Relaxed crystal structures

LiBiGeTe3 (P3m1), relaxed in r2SCAN+D4:
{"group": "P3m1", "cell": {"a": 4.315, "c": 10.763}, "sites": [["Li", "1a", 0, 0, 0], ["Bi", "1b", "1/3", "2/3", 0.3247], ["Ge", "1c", "2/3", "1/3", 0.6869], ["Te", "1a", 0, 0, 0.4966], ["Te", "1b", "1/3", "2/3", 0.8233], ["Te", "1c", "2/3", "1/3", 0.1447]]}

LiBiGe3Te5 (R3m), relaxed in r2SCAN+D4:
{"group": "R3m", "cell": {"a": 4.262, "c": 54.333}, "sites": [["Li", "3a", 0, 0, 0], ["Bi", "3a", 0, 0, 0.397], ["Ge", "3a", 0, 0, 0.2035], ["Ge", "3a", 0, 0, 0.6027], ["Ge", "3a", 0, 0, 0.8039], ["Te", "3a", 0, 0, 0.0978], ["Te", "3a", 0, 0, 0.296], ["Te", "3a", 0, 0, 0.4971], ["Te", "3a", 0, 0, 0.6938], ["Te", "3a", 0, 0, 0.8965]]}
